Relaxed crystal structures

NbPt3Si (P4/nmm), relaxed in r2SCAN:
{"group": "P4/nmm", "origin": 2, "cell": {"a": 3.975, "c": 9.934}, "sites": [["Nb", "2c", 0.25, 0.25, 0.4939], ["Pt", "2a", 0.75, 0.25, 0], ["Pt", "4f", 0.75, 0.25, 0.2933], ["Si", "2c", 0.25, 0.25, 0.854]]}

NbPt3Si (Cmcm), relaxed in r2SCAN:
{"group": "Cmcm", "cell": {"a": 3.91, "b": 9.202, "c": 8.512}, "sites": [["Nb", "4c", 0, 0.908, 0.25], ["Pt", "8f", 0, 0.1923, 0.091], ["Pt", "4b", 0, 0.5, 0], ["Si", "4c", 0, 0.622, 0.25]]}

NbPt3Si (Cmcm), relaxed in r2SCAN:
{"group": "Cmcm", "cell": {"a": 3.405, "b": 8.75, "c": 10.518}, "sites": [["Pt", "4c", 0, 0.9322, 0.25], ["Pt", "8f", 0, 0.2184, 0.1007], ["Nb", "4b", 0, 0.5, 0], ["Si", "4c", 0, 0.6314, 0.25]]}

NbPt3Si (P-4m2), relaxed in r2SCAN:
{"group": "P-4m2", "cell": {"a": 3.951, "c": 10.317}, "sites": [["Pt", "1a", 0, 0, 0], ["Pt", "1b", 0.5, 0.5, 0], ["Si", "2g", 0, 0.5, 0.1386], ["Nb", "2e", 0, 0, 0.3025], ["Pt", "2f", 0.5, 0.5, 0.3079], ["Pt", "2g", 0, 0.5, 0.505]]}

NbPt3Si (I4/mmm), relaxed in r2SCAN:
{"group": "I4/mmm", "cell": {"a": 3.973, "c": 19.885}, "sites": [["Nb", "2a", 0, 0, 0], ["Nb", "2b", 0, 0, 0.5], ["Pt", "8g", 0, 0.5, 0.1032], ["Pt", "4d", 0, 0.5, 0.25], ["Si", "4e", 0, 0, 0.177]]}

NbPt3Si (P4/nmm), relaxed in r2SCAN:
{"group": "P4/nmm", "origin": 2, "cell": {"a": 3.986, "c": 19.752}, "sites": [["Pt", "2a", 0.75, 0.25, 0], ["Si", "2c", 0.25, 0.25, 0.9269], ["Pt", "4f", 0.75, 0.25, 0.1452], ["Si", "2c", 0.25, 0.25, 0.2195], ["Pt", "4f", 0.75, 0.25, 0.2926], ["Nb", "2c", 0.25, 0.25, 0.3984], ["Nb", "2c", 0.25, 0.25, 0.6051], ["Pt", "2b", 0.75, 0.25, 0.5]]}

NbPt3Si (P4/mmm), relaxed in r2SCAN:
{"group": "P4/mmm", "cell": {"a": 3.981, "c": 19.828}, "sites": [["Si", "1a", 0, 0, 0], ["Pt", "4i", 0, 0.5, 0.0744], ["Nb", "2g", 0, 0, 0.1802], ["Nb", "2h", 0.5, 0.5, 0.1739], ["Pt", "4i", 0, 0.5, 0.2807], ["Si", "2h", 0.5, 0.5, 0.3539], ["Pt", "4i", 0, 0.5, 0.4276], ["Si", "1b", 0, 0, 0.5]]}

NbPt3Si (C2/m), relaxed in r2SCAN:
{"group": "C2/m", "cell": {"a": 13.663, "b": 3.974, "c": 5.659, "beta": 91.83}, "sites": [["Nb", "4i", 0.0046, 0, 0.2536], ["Pt", "4i", 0.2126, 0, 0.2542], ["Pt", "4i", 0.3987, 0, 0.4861], ["Pt", "4i", 0.3986, 0, 0.9949], ["Si", "4i", 0.1911, 0, 0.7972]]}

NbPt3Si (P4/mbm), relaxed in r2SCAN:
{"group": "P4/mbm", "cell": {"a": 9.591, "c": 3.427}, "sites": [["Nb", "4g", 0.1807, 0.6807, 0], ["Pt", "2a", 0, 0, 0], ["Pt", "8j", 0.0258, 0.2155, 0.5], ["Pt", "2c", 0, 0.5, 0.5], ["Si", "4g", 0.6317, 0.1317, 0]]}

ZrPt3Si (P4/nmm), relaxed in r2SCAN:
{"group": "P4/nmm", "origin": 2, "cell": {"a": 4.051, "c": 9.957}, "sites": [["Zr", "2c", 0.25, 0.25, 0.4903], ["Pt", "2a", 0.75, 0.25, 0], ["Pt", "4f", 0.75, 0.25, 0.2888], ["Si", "2c", 0.25, 0.25, 0.8548]]}

ZrPt3Si (Cmcm), relaxed in r2SCAN:
{"group": "Cmcm", "cell": {"a": 3.819, "b": 9.708, "c": 8.599}, "sites": [["Zr", "4c", 0, 0.9022, 0.25], ["Pt", "8f", 0, 0.196, 0.092], ["Pt", "4b", 0, 0.5, 0], ["Si", "4c", 0, 0.6186, 0.25]]}
